Relaxed point defects in Bi7Ta3O18 (P1)

Each is one defect in a periodic cell, named by the atoms that it adds and removes. Nearby atoms may have rearranged, and its site needn't be the most stable one. Unless it was free, the lattice is the bulk crystal's, which may come from another functional.

N in place of one O atom (Bi28NO71Ta12, charge -1), loosely relaxed in r2SCAN:
112
Lattice="-6.6452 -7.6147 0.0371 -6.6654 7.6114 0.032 1.1461 3.792 -16.2097" pbc="T T T"
Bi -5.489 3.804 -16.167
Bi -12.146 3.801 -16.135
Bi -2.427 1.794 -16.044
Bi -9.046 5.74 -15.99
Bi -9.021 1.881 -15.907
Bi -2.331 5.684 -15.944
O -4.523 -1.681 -15.218
O -4.51 1.607 -15.207
O -4.499 5.971 -15.218
O -7.345 7.604 -15.183
O -4.484 9.188 -15.201
O -7.382 -0.002 -15.15
O -1.195 3.907 -15.069
O -7.875 3.716 -15.039
O -2.426 1.573 -13.667
O -9.083 6.007 -13.671
O -2.424 5.993 -13.671
O -9.078 1.593 -13.598
O -10.746 3.78 -13.573
O -4.088 3.786 -13.613
Ta -4.44 1.887 -13.173
Ta -4.411 -1.932 -13.134
Bi -7.569 -0.009 -13.102
Ta -11.108 1.883 -13.129
Ta -4.431 5.683 -13.134
Bi -7.598 7.6 -13.122
Bi -7.957 3.779 -12.96
Bi -1.302 3.808 -12.988
O -6.341 9.858 -13.005
O -6.293 -2.283 -12.879
O -4.846 -0.023 -12.946
O -6.322 2.229 -12.947
O -6.311 5.315 -12.949
O -4.862 7.591 -12.931
O -3.71 -2.146 -11.384
O -3.821 2.12 -11.361
O -3.752 5.461 -11.379
O -10.503 2.118 -11.317
O -9.463 0.005 -9.777
O -2.803 0.007 -9.807
O -7.998 2.319 -9.686
O -1.337 2.321 -9.719
Bi -6.247 -3.716 -9.647
O -7.968 -2.27 -9.626
Bi -6.255 3.896 -9.645
O -7.974 5.339 -9.617
Ta -3.205 -1.878 -9.464
Bi -6.669 -0.017 -9.515
Ta -9.832 1.905 -9.499
Ta -3.17 1.908 -9.539
Ta -3.22 5.734 -9.464
Bi -6.678 7.598 -9.517
O -5.218 -1.615 -9.179
O -5.229 5.998 -9.168
O -10.274 3.81 -9.079
O -3.618 3.811 -9.112
O -11.856 1.576 -8.966
O -5.197 1.572 -9.01
O -6.361 -3.86 -7.555
O -9.717 -1.575 -7.476
O -3.063 -1.571 -7.51
O -9.741 1.592 -7.471
O -3.09 1.6 -7.505
O -6.341 3.75 -7.55
O -6.917 0.095 -7.445
O -6.929 7.677 -7.446
Bi -5.307 1.834 -6.709
Bi -11.956 1.861 -6.656
Bi -8.68 3.794 -6.678
Bi -2.018 3.796 -6.713
Bi -5.38 -2.04 -6.177
Bi -8.777 -0.022 -6.174
Bi -2.119 -0.019 -6.214
Bi -5.39 5.578 -6.179
O -10.748 3.781 -5.781
O -4.066 3.8 -5.731
O -7.77 -2.24 -5.357
O -11.015 -0.061 -5.402
O -4.361 -0.061 -5.438
O -7.789 5.377 -5.356
O -7.823 2.282 -5.293
O -1.133 2.289 -5.343
O -5.569 -2.275 -3.888
O -5.586 5.332 -3.89
O -7.164 0.003 -3.816
O -7.176 7.608 -3.824
O -5.556 -5.427 -3.596
O -5.575 2.203 -3.601
Ta -7.537 1.884 -3.364
Ta -0.868 1.884 -3.411
Ta -7.559 -1.902 -3.335
Bi -4.035 3.744 -3.324
Ta -7.576 5.71 -3.329
Bi -4.005 -3.869 -3.25
O -9.42 -1.528 -3.164
O -2.767 -1.514 -3.166
Bi -11.106 0.029 -3.201
Bi -4.452 0.043 -3.24
O -2.807 1.535 -3.215
O -9.459 1.513 -3.123
O -7.802 -3.807 -2.887
O -7.829 3.808 -2.884
O -7.015 -1.559 -1.503
O -7.021 6.036 -1.503
O -7.206 -6.062 -1.417
O -7.204 1.579 -1.407
O -4.473 3.84 -1.091
N -4.405 -3.809 -1.021
O -11.197 0.005 -0.594
O -4.539 0.017 -0.625
Bi -6.581 -3.838 -0.422
Bi -6.602 3.771 -0.383

N in place of one O atom (Bi28NO71Ta12, charge +1), loosely relaxed in r2SCAN:
112
Lattice="-6.6452 -7.6147 0.0371 -6.6654 7.6114 0.032 1.1461 3.792 -16.2097" pbc="T T T"
Bi -12.113 3.728 -16.128
Bi -5.48 3.801 -16.121
Bi -9 1.854 -15.994
Bi -2.356 1.872 -15.98
Bi -8.934 5.667 -16.011
Bi -2.318 5.66 -15.973
O -4.47 -1.67 -15.268
O -4.468 5.955 -15.25
O -4.463 9.186 -15.252
O -7.289 -0.007 -15.185
O -4.465 1.566 -15.218
O -7.291 7.608 -15.224
O -7.862 3.789 -15.107
O -1.229 3.799 -15.084
O -9.019 5.983 -13.771
O -9.037 1.581 -13.665
O -2.385 1.587 -13.673
O -2.386 5.985 -13.703
O -10.713 3.764 -13.634
O -4.061 3.77 -13.624
Ta -4.392 -1.933 -13.285
Ta -11.061 1.869 -13.153
Ta -4.403 1.878 -13.151
Bi -7.527 7.578 -13.172
Bi -7.54 -0.004 -13.125
Ta -4.391 5.671 -13.148
O -6.243 -2.305 -12.976
O -4.791 -0.043 -12.957
O -6.293 2.22 -13.008
Bi -7.917 3.779 -13.009
Bi -1.249 3.775 -12.987
O -6.286 5.321 -12.984
O -4.833 7.582 -12.981
O -6.3 9.837 -13.033
O -3.528 -2.176 -11.535
O -10.446 2.105 -11.355
O -3.805 2.1 -11.351
O -3.741 5.472 -11.391
O -9.469 0.02 -9.771
O -2.734 0.004 -9.819
O -7.956 -2.272 -9.673
Ta -3.149 -1.906 -9.71
O -7.98 2.356 -9.654
Bi -6.193 -3.684 -9.599
O -1.328 2.321 -9.646
Bi -6.192 3.903 -9.572
Bi -6.667 0.048 -9.534
Ta -9.804 1.923 -9.513
Ta -3.14 1.901 -9.514
Ta -3.183 5.747 -9.479
Bi -6.637 7.617 -9.455
O -7.936 5.384 -9.36
N -5.153 -1.572 -9.175
O -10.249 3.833 -9.163
O -3.623 3.819 -9.123
O -5.2 6.008 -9.137
O -5.195 1.612 -8.992
O -11.808 1.591 -8.929
O -4.242 -1.418 -8.032
O -6.302 -3.83 -7.493
O -9.659 -1.59 -7.484
O -3.09 1.624 -7.489
O -9.698 1.655 -7.45
O -6.334 3.704 -7.477
O -6.877 0.085 -7.438
O -6.838 7.78 -7.364
Bi -5.284 1.78 -6.702
Bi -11.901 1.877 -6.658
Bi -2.08 3.846 -6.719
Bi -8.642 3.767 -6.642
Bi -8.769 -0.017 -6.173
Bi -5.473 -2.016 -6.071
Bi -1.984 0.211 -6.062
Bi -5.404 5.58 -6.15
O -4.021 -3.672 -5.694
O -4.069 3.809 -5.73
O -10.974 -0.083 -5.381
O -4.276 -0.13 -5.389
O -1.298 2.193 -5.342
O -7.877 2.286 -5.275
O -7.797 5.371 -5.34
O -7.932 -2.272 -5.231
O -0.649 0.008 -3.946
O -5.61 5.349 -3.887
O -7.242 -0.018 -3.791
O -5.654 -2.29 -3.742
O -5.653 -5.368 -3.627
O -5.629 2.191 -3.554
Bi -4.055 -3.851 -3.305
Ta -7.645 -1.897 -3.266
Ta -7.582 1.874 -3.318
Ta -0.907 1.897 -3.301
Bi -4.05 3.711 -3.324
Ta -7.619 5.692 -3.339
Bi -11.126 0.01 -3.185
Bi -4.465 0.012 -3.2
O -2.866 1.54 -3.151
O -2.807 -1.554 -3.086
O -9.518 1.529 -3.106
O -9.497 -1.515 -2.963
O -7.874 3.8 -2.884
O -7.907 -3.824 -2.844
O -6.976 6.05 -1.54
O -7.215 -6.135 -1.417
O -7.093 -1.599 -1.404
O -7.283 1.542 -1.375
O -4.406 3.809 -1.062
O -4.414 -3.777 -1.031
O -11.174 -0.005 -0.586
O -4.525 -0.008 -0.608
Bi -6.579 -3.778 -0.366
Bi -6.567 3.763 -0.385

N in place of one O atom (Bi28NO71Ta12, charge +3, atomic moments summing to 1.5 μB), loosely relaxed in r2SCAN:
112
Lattice="-6.6452 -7.6147 0.0371 -6.6654 7.6114 0.032 1.1461 3.792 -16.2097" pbc="T T T"
Bi 1.015 3.802 -16.207
Bi -2.499 5.703 -15.976
Bi -9.173 1.867 -15.932
Bi -2.444 1.963 -15.856
Bi -9.102 5.58 -15.846
O -4.556 -1.604 -15.191
O -7.429 -0.031 -15.183
O -4.566 1.572 -15.18
O -4.602 5.981 -15.194
O -7.386 7.605 -15.159
O -4.601 9.217 -15.188
O -1.362 3.68 -15.067
O -8.035 3.839 -15.029
O -2.488 5.982 -13.675
O -9.137 1.571 -13.643
O -2.48 1.605 -13.648
O -4.158 3.785 -13.57
O -9.136 5.966 -13.612
O -10.796 3.787 -13.54
Ta -4.512 -1.926 -13.129
Bi -7.667 -0.025 -13.09
Ta -11.164 1.889 -13.094
Ta -4.523 1.889 -13.102
Ta -4.505 5.68 -13.116
Bi -7.611 7.573 -13.101
O -6.384 -2.309 -12.974
O -6.402 2.248 -12.955
O -4.943 -0.022 -12.905
Bi -8.043 3.795 -12.907
Bi -1.384 3.759 -12.939
O -6.392 5.33 -12.913
O -4.939 7.595 -12.915
O -6.389 9.865 -12.905
O -3.827 -2.125 -11.338
O -10.454 2.101 -11.311
O -3.855 2.097 -11.323
O -3.834 5.498 -11.331
O -9.367 -0.003 -9.756
O -2.732 0 -9.805
O -1.267 2.304 -9.776
Bi -6.215 -3.796 -9.713
O -7.906 -2.308 -9.728
O -7.892 2.295 -9.709
Bi -6.158 3.825 -9.7
O -7.907 5.327 -9.686
Ta -3.111 -1.897 -9.526
Bi -6.572 0.034 -9.525
Ta -9.748 1.905 -9.497
Ta -3.109 1.9 -9.487
Ta -3.107 5.715 -9.495
Bi -6.599 7.588 -9.523
O -10.166 3.805 -9.068
O -3.536 3.807 -9.107
O -5.148 -1.61 -9.008
O -11.788 1.576 -8.974
O -5.148 1.612 -8.978
O -5.154 6.004 -8.989
O -6.304 -3.846 -7.611
O -6.287 3.798 -7.603
O -9.61 -1.618 -7.461
O -2.998 -1.565 -7.513
O -9.643 1.6 -7.475
O -2.966 1.597 -7.495
O -6.83 -0.011 -7.44
O -6.844 7.73 -7.43
Bi -5.263 -1.881 -6.657
Bi -11.912 1.832 -6.707
Bi -8.494 3.817 -6.688
Bi -5.24 1.939 -6.59
Bi -1.861 3.804 -6.601
Bi -5.196 5.654 -6.564
Bi -2.072 -0.054 -6.202
Bi -8.69 0.029 -6.164
O -4.005 3.827 -5.697
O -10.568 3.928 -5.628
O -11.018 -0.013 -5.472
O -4.402 -0.022 -5.508
O -7.577 2.242 -5.409
O -7.568 5.428 -5.403
O -7.588 -2.238 -5.322
O -0.828 2.33 -5.218
O -7.044 0.001 -3.715
O -7.041 7.691 -3.68
O -5.545 2.231 -3.621
O -5.502 5.425 -3.621
Bi -3.692 -3.461 -3.538
O -5.49 -2.209 -3.546
O -2.721 -1.483 -3.521
O -9.398 1.551 -3.472
O -2.869 1.544 -3.416
Ta -7.523 1.915 -3.377
Ta -7.407 5.777 -3.37
Ta -7.466 -1.932 -3.342
O -9.37 -1.53 -3.324
Bi -10.948 -0.056 -3.287
Bi -4.589 0.019 -3.34
Ta -1.068 1.873 -3.311
Bi -4.044 3.798 -3.335
O -7.825 3.856 -3.004
O -5.502 -5.346 -2.898
O -7.836 -3.812 -2.847
N -5.07 -4.815 -1.828
O -7.262 -1.609 -1.382
O -7.295 1.596 -1.425
O -7.302 6.057 -1.435
O -7.562 -6.014 -1.285
O -4.486 3.793 -0.984
O -11.312 0 -0.566
O -4.645 -0.023 -0.574
Bi -6.843 -3.797 -0.268
Bi -6.715 3.779 -0.33
Bi -6.756 -0.004 0.035

N in place of one O atom (Bi28NO71Ta12, atomic moments summing to 0.8 μB), loosely relaxed in r2SCAN:
112
Lattice="-6.6452 -7.6147 0.0371 -6.6654 7.6114 0.032 1.1461 3.792 -16.2097" pbc="T T T"
Bi -5.499 3.808 -16.161
Bi -12.138 3.804 -16.13
Bi -2.379 1.851 -16.048
Bi -8.991 5.708 -15.984
Bi -2.333 5.682 -15.966
Bi -9.023 1.884 -15.944
O -4.47 -1.65 -15.242
O -7.344 -0.017 -15.194
O -4.449 1.576 -15.23
O -4.491 5.964 -15.238
O -7.333 7.598 -15.207
O -4.476 9.198 -15.223
O -7.868 3.754 -15.065
O -1.204 3.892 -15.097
O -2.386 1.595 -13.672
O -9.045 5.996 -13.677
O -2.402 6.006 -13.694
O -9.054 1.587 -13.626
O -10.713 3.782 -13.591
O -4.054 3.788 -13.626
Ta -4.406 1.887 -13.187
Ta -4.379 -1.93 -13.144
Bi -7.534 -0.008 -13.132
Ta -11.078 1.885 -13.138
Ta -4.405 5.683 -13.142
Bi -7.564 7.607 -13.148
O -4.81 -0.021 -12.958
O -6.293 2.231 -13.011
Bi -7.929 3.784 -12.981
Bi -1.272 3.804 -13.012
O -6.284 5.315 -12.957
O -4.838 7.592 -12.954
O -6.314 9.861 -13.029
O -6.266 -2.277 -12.936
O -3.697 -2.144 -11.389
O -3.81 2.118 -11.366
O -3.731 5.47 -11.382
O -10.489 2.111 -11.321
O -9.461 0.003 -9.755
O -2.802 0.005 -9.792
O -7.998 2.318 -9.677
O -1.34 2.318 -9.696
Bi -6.248 -3.72 -9.625
O -7.968 -2.273 -9.589
Bi -6.267 3.893 -9.643
O -7.973 5.345 -9.602
Ta -3.212 -1.883 -9.459
Bi -6.682 -0.032 -9.513
Ta -9.83 1.906 -9.495
Ta -3.177 1.906 -9.54
Ta -3.227 5.731 -9.46
Bi -6.693 7.587 -9.521
O -5.219 -1.616 -9.185
O -5.235 5.996 -9.169
O -10.282 3.808 -9.078
O -3.628 3.809 -9.107
O -11.859 1.558 -8.967
O -5.204 1.565 -9.007
O -6.319 -3.867 -7.523
O -9.735 -1.581 -7.461
O -3.076 -1.582 -7.5
O -9.755 1.602 -7.458
O -3.095 1.601 -7.496
O -6.366 3.744 -7.547
O -6.909 0.058 -7.432
O -6.917 7.713 -7.436
Bi -11.987 1.788 -6.687
Bi -5.313 1.832 -6.717
Bi -8.66 3.793 -6.651
Bi -2.03 3.798 -6.709
Bi -8.786 -0.029 -6.175
Bi -2.146 -0.019 -6.212
Bi -5.388 5.566 -6.183
Bi -5.382 -2.034 -6.144
O -4.071 3.796 -5.733
O -10.664 3.839 -5.577
O -11.037 -0.076 -5.409
O -4.38 -0.06 -5.43
O -7.771 5.378 -5.355
O -7.784 -2.23 -5.343
O -7.777 2.286 -5.29
O -1.2 2.287 -5.314
O -5.596 -2.289 -3.867
O -5.599 5.331 -3.869
O -7.197 0.002 -3.79
O -0.544 -0.001 -3.831
O -5.587 -5.415 -3.623
O -5.59 2.196 -3.528
Ta -7.55 1.892 -3.356
Ta -0.912 1.886 -3.399
Bi -4.07 -3.871 -3.298
Ta -7.6 -1.897 -3.314
Bi -4.048 3.756 -3.311
Ta -7.595 5.704 -3.328
O -2.812 -1.578 -3.193
Bi -4.468 0.03 -3.218
Bi -11.138 0.05 -3.213
O -2.827 1.513 -3.152
O -9.517 1.585 -3.182
O -9.456 -1.521 -3.146
O -7.836 -3.806 -2.862
O -7.85 3.807 -2.878
O -7.062 -1.568 -1.479
O -7.066 6.049 -1.491
O -7.192 -6.033 -1.4
O -7.29 1.556 -1.388
N -4.417 -3.781 -1.088
O -4.456 3.865 -1.088
O -11.187 0.002 -0.61
O -4.54 0.01 -0.647
Bi -6.614 -3.859 -0.409
Bi -6.603 3.778 -0.378

N in place of one O atom (Bi28NO71Ta12, charge +2, atomic moments summing to 0.7 μB), loosely relaxed in r2SCAN:
112
Lattice="-6.6452 -7.6147 0.0371 -6.6654 7.6114 0.032 1.1461 3.792 -16.2097" pbc="T T T"
Bi -5.607 3.801 -16.135
Bi -9.095 1.856 -15.951
Bi -2.469 5.718 -15.959
Bi -2.478 1.986 -15.942
Bi -9.037 5.634 -15.841
O -4.503 -1.626 -15.206
O -7.466 0.032 -15.194
O -4.548 1.57 -15.196
O -4.561 5.977 -15.201
O -7.346 7.559 -15.154
O -4.556 9.209 -15.195
O -1.389 3.733 -15.097
O -7.961 3.921 -15.033
O -2.466 1.606 -13.662
O -2.456 5.989 -13.695
O -9.111 1.627 -13.632
O -10.782 3.794 -13.552
O -4.123 3.785 -13.597
O -9.103 5.987 -13.628
Ta -4.501 -1.916 -13.174
Bi -7.646 0.013 -13.113
Ta -11.142 1.896 -13.117
Ta -4.499 1.894 -13.129
Ta -4.473 5.684 -13.097
Bi -7.597 7.63 -13.102
O -6.367 -2.296 -13.004
O -6.379 2.265 -13.009
Bi -1.379 3.786 -12.976
O -6.381 9.864 -12.958
O -4.925 -0.013 -12.922
Bi -8.015 3.821 -12.904
O -6.347 5.322 -12.873
O -4.893 7.599 -12.921
O -3.797 -2.129 -11.373
O -3.758 5.468 -11.363
O -10.465 2.111 -11.32
O -3.865 2.102 -11.333
O -9.392 -0.011 -9.779
O -2.752 -0.008 -9.801
O -1.291 2.309 -9.798
Bi -6.256 -3.789 -9.728
O -7.914 -2.301 -9.717
O -7.916 2.267 -9.699
O -7.92 5.317 -9.678
Ta -3.129 -1.909 -9.558
Bi -6.157 3.871 -9.648
Bi -6.635 0.03 -9.531
Ta -9.778 1.892 -9.508
Ta -3.121 1.894 -9.522
Ta -3.141 5.718 -9.453
Bi -6.589 7.558 -9.524
O -10.177 3.795 -9.076
O -3.551 3.797 -9.109
O -5.164 5.971 -9.106
O -5.163 -1.625 -9.046
O -11.799 1.56 -8.976
O -5.144 1.571 -8.981
O -6.34 -3.86 -7.633
O -6.291 3.749 -7.552
O -9.596 -1.594 -7.471
O -3.03 -1.599 -7.525
O -6.865 0.046 -7.453
O -9.662 1.568 -7.472
O -2.999 1.617 -7.498
O -6.88 7.671 -7.449
Bi -5.182 -1.946 -6.713
Bi -11.967 1.85 -6.671
Bi -5.213 1.854 -6.685
Bi -8.576 3.763 -6.717
Bi -1.901 3.813 -6.622
Bi -8.746 0.018 -6.194
Bi -2.041 -0.028 -6.201
Bi -5.345 5.566 -6.22
O -10.703 3.822 -5.799
O -4.005 3.773 -5.675
O -4.37 -0.084 -5.492
O -11.01 -0.03 -5.422
O -0.982 2.241 -5.376
O -7.661 5.368 -5.42
O -7.748 2.231 -5.279
O -7.546 -2.342 -5.162
O -5.551 5.317 -3.877
O -7.093 7.6 -3.812
O -5.493 -5.408 -3.599
O -7.081 -0.073 -3.631
O -5.535 2.151 -3.543
Bi -10.426 3.578 -3.514
O -2.719 -1.556 -3.38
O -2.752 1.513 -3.36
Ta -0.821 1.898 -3.399
Ta -7.521 5.703 -3.354
Ta -7.694 -1.9 -3.266
Bi -4.347 0.028 -3.31
Ta -7.46 1.85 -3.329
Bi -4.022 3.746 -3.325
O -9.515 -1.567 -3.231
Bi -11.176 0.049 -3.246
O -9.439 1.494 -3.225
O -5.528 -2.398 -2.938
O -7.808 3.778 -2.919
O -7.866 -3.838 -2.817
N -5.022 -2.995 -1.838
O -7.071 6.045 -1.497
O -7.212 -6.081 -1.442
O -7.306 1.575 -1.356
O -7.512 -1.639 -1.247
O -4.461 3.84 -0.994
O -4.638 -0.014 -0.624
O -11.244 0.043 -0.54
Bi -6.809 -3.711 -0.384
Bi -6.679 3.789 -0.332
Bi -0.029 0.028 -0.011

Mg in place of one Bi atom (Bi27MgO72Ta12, charge -1), loosely relaxed in r2SCAN:
112
Lattice="-6.6452 -7.6147 0.0371 -6.6654 7.6114 0.032 1.1461 3.792 -16.2097" pbc="T T T"
Bi -2.398 1.879 -15.999
Bi -2.368 5.683 -15.987
Bi -9.042 1.874 -15.935
Bi -9.007 5.687 -15.939
O -4.477 -1.658 -15.238
O -7.337 -0.019 -15.19
O -4.467 1.599 -15.222
O -4.482 5.961 -15.242
O -7.336 7.601 -15.196
O -4.474 9.197 -15.222
O -1.283 3.809 -15.099
O -7.933 3.798 -15.049
O -2.403 1.593 -13.672
O -9.062 5.995 -13.672
O -2.409 5.99 -13.693
O -9.066 1.587 -13.615
O -10.73 3.778 -13.574
O -4.07 3.786 -13.603
Ta -4.436 1.886 -13.177
Ta -4.408 -1.933 -13.148
Bi -7.541 -0.024 -13.128
Ta -11.096 1.884 -13.122
Ta -4.426 5.683 -13.145
Bi -7.546 7.612 -13.132
O -6.298 -2.293 -12.963
O -4.854 -0.024 -12.967
O -6.321 2.243 -13.007
Bi -7.948 3.79 -12.955
Bi -1.304 3.79 -13.004
O -6.313 5.317 -12.971
O -4.876 7.591 -12.978
O -6.34 9.853 -13.03
O -3.714 -2.141 -11.4
O -3.825 2.093 -11.369
O -3.775 5.494 -11.381
O -10.534 2.082 -11.306
O -9.496 0 -9.756
O -2.822 -0.006 -9.788
O -1.355 2.323 -9.686
Bi -6.253 -3.708 -9.612
O -8.004 -2.295 -9.614
O -8.036 2.314 -9.638
Bi -6.251 3.868 -9.584
Ta -3.235 -1.889 -9.455
Bi -6.703 0.006 -9.495
Ta -9.87 1.893 -9.452
Ta -3.183 1.902 -9.52
O -8.01 5.302 -9.534
Ta -3.243 5.733 -9.444
Bi -6.753 7.568 -9.397
O -5.254 -1.61 -9.209
O -10.349 3.796 -9.118
O -3.668 3.806 -9.142
O -5.262 5.984 -9.116
O -5.219 1.575 -9.005
O -11.901 1.53 -8.906
O -6.312 -3.819 -7.509
O -9.719 -1.578 -7.468
O -3.151 -1.612 -7.508
O -3.088 1.597 -7.511
O -6.31 3.706 -7.493
O -6.918 0.059 -7.42
O -9.774 1.617 -7.443
O -7.039 7.694 -7.314
Bi -5.164 1.853 -6.661
Bi -8.665 3.822 -6.668
Bi -2.002 3.803 -6.698
Mg -2.255 -0.046 -6.561
Bi -12.071 1.798 -6.621
Bi -5.168 -1.953 -6.254
Bi -8.773 -0.014 -6.176
Bi -5.45 5.604 -6.164
O -10.675 3.847 -5.677
O -4.068 3.785 -5.742
O -11.05 -0.064 -5.396
O -3.993 -0.076 -5.432
O -7.854 -2.239 -5.322
O -7.894 2.315 -5.266
O -1.164 2.274 -5.331
O -7.829 5.439 -5.338
O -5.545 -2.229 -3.906
O -7.17 0.016 -3.851
O -5.588 5.339 -3.899
O -0.518 0.008 -3.798
O -5.572 2.218 -3.663
O -5.555 -5.41 -3.633
Ta -7.549 -1.894 -3.358
Ta -7.531 1.897 -3.378
Ta -0.893 1.884 -3.443
Ta -7.605 5.733 -3.352
Bi -4.036 -3.865 -3.332
Bi -4.372 0.035 -3.299
Bi -4.032 3.759 -3.344
Bi -11.096 0.04 -3.188
O -9.415 -1.511 -3.1
O -9.464 1.537 -3.097
O -2.797 1.582 -3.084
O -2.772 -1.535 -3.008
O -7.766 -3.793 -2.877
O -7.805 3.819 -2.878
O -6.994 -1.56 -1.506
O -6.962 6.026 -1.507
O -7.141 -6.015 -1.403
O -7.176 1.581 -1.421
O -4.457 -3.794 -1.063
O -4.457 3.837 -1.084
O -11.191 0.002 -0.569
O -4.545 0.003 -0.624
Bi -6.62 -3.865 -0.427
Bi -6.613 3.79 -0.416
Bi -13.299 0.007 0.039
Bi -6.643 0.007 0.006

Mg in place of one Bi atom (Bi27MgO72Ta12, charge +1), loosely relaxed in r2SCAN:
112
Lattice="-6.6452 -7.6147 0.0371 -6.6654 7.6114 0.032 1.1461 3.792 -16.2097" pbc="T T T"
Bi -9.048 1.888 -16.001
Bi -2.356 1.922 -16.013
Bi -8.994 5.657 -15.957
Bi -2.405 5.672 -16.034
O -4.488 5.946 -15.258
O -4.485 9.232 -15.252
O -4.429 -1.617 -15.234
O -7.325 -0.03 -15.244
O -4.423 1.558 -15.248
O -7.391 7.602 -15.223
O -7.951 3.822 -15.095
O -1.314 3.778 -15.137
O -9.056 1.582 -13.652
O -2.372 1.619 -13.688
O -9.032 5.968 -13.651
O -2.402 5.993 -13.708
O -4.032 3.791 -13.601
O -10.68 3.788 -13.549
Ta -4.397 -1.922 -13.16
Bi -7.546 -0.021 -13.172
Ta -4.416 1.887 -13.198
Ta -4.414 5.688 -13.17
Bi -7.541 7.612 -13.152
Ta -11.064 1.891 -13.13
O -6.295 2.257 -13.09
O -6.307 9.87 -13.059
O -6.278 -2.296 -13.048
O -4.825 -0.017 -12.967
Bi -7.946 3.798 -12.99
Bi -1.293 3.779 -13.025
O -6.295 5.316 -13.018
O -4.859 7.598 -13.02
O -3.814 2.092 -11.381
O -3.813 5.537 -11.357
O -3.785 -2.101 -11.348
O -10.503 2.066 -11.298
O -2.786 0.004 -9.769
O -9.458 0.001 -9.706
O -1.329 2.33 -9.669
Bi -6.242 -3.761 -9.554
O -7.984 -2.295 -9.58
O -7.992 2.299 -9.626
Bi -6.241 3.823 -9.646
O -7.979 5.307 -9.584
Ta -3.174 -1.892 -9.481
Bi -6.66 -0.022 -9.478
Ta -9.839 1.904 -9.451
Ta -3.174 1.915 -9.539
Ta -3.21 5.726 -9.477
Bi -6.726 7.597 -9.393
O -3.662 3.815 -9.162
O -10.29 3.807 -9.087
O -5.192 -1.605 -9
O -5.223 1.603 -9.03
O -5.254 5.992 -8.994
O -11.885 1.574 -8.915
O -3.04 -1.577 -7.467
O -3.107 1.651 -7.536
O -6.327 3.742 -7.546
O -6.244 -3.814 -7.449
O -9.756 -1.615 -7.44
O -6.852 -0.018 -7.402
O -9.774 1.61 -7.426
O -6.988 7.737 -7.304
Bi -5.18 1.89 -6.661
Bi -12.001 1.79 -6.61
Bi -8.559 3.802 -6.611
Bi -2.009 3.768 -6.643
Bi -5.021 -1.841 -6.493
Mg -2.187 0.19 -6.478
Bi -5.309 5.645 -6.47
Bi -8.739 -0.049 -6.165
O -4.126 3.797 -5.799
O -3.992 0 -5.456
O -10.557 3.911 -5.477
O -10.987 -0.073 -5.4
O -1.438 2.087 -5.298
O -7.752 2.27 -5.276
O -7.645 5.305 -5.308
O -8.091 -2.259 -5.188
O -5.669 -5.331 -3.808
O -5.656 -2.264 -3.803
O -7.308 -0.001 -3.772
O -0.6 -0.035 -3.752
O -5.51 5.506 -3.686
O -5.524 2.065 -3.609
Bi -4.228 -3.814 -3.407
Ta -0.99 1.869 -3.385
Ta -7.563 5.672 -3.378
Ta -7.645 -1.904 -3.287
Bi -4.445 0.05 -3.317
Ta -7.547 1.922 -3.342
Bi -4.081 3.798 -3.309
O -2.859 -2.064 -3.206
Bi -11.197 -0.057 -3.218
O -9.563 2.045 -3.175
O -7.891 -3.83 -2.856
O -9.506 -1.489 -2.894
O -2.835 1.497 -2.898
O -7.426 3.793 -2.819
O -7.065 -6.03 -1.438
O -7.111 -1.621 -1.412
O -7.338 1.502 -1.407
O -7.237 6.045 -1.42
O -4.457 -3.793 -1.32
O -4.478 3.84 -1.103
O -4.578 0.004 -0.687
O -11.223 -0.027 -0.629
Bi -6.628 -3.847 -0.41
Bi -6.652 3.829 -0.395
Bi -6.663 -0.009 0.03
Bi -0.002 0.002 -0.014
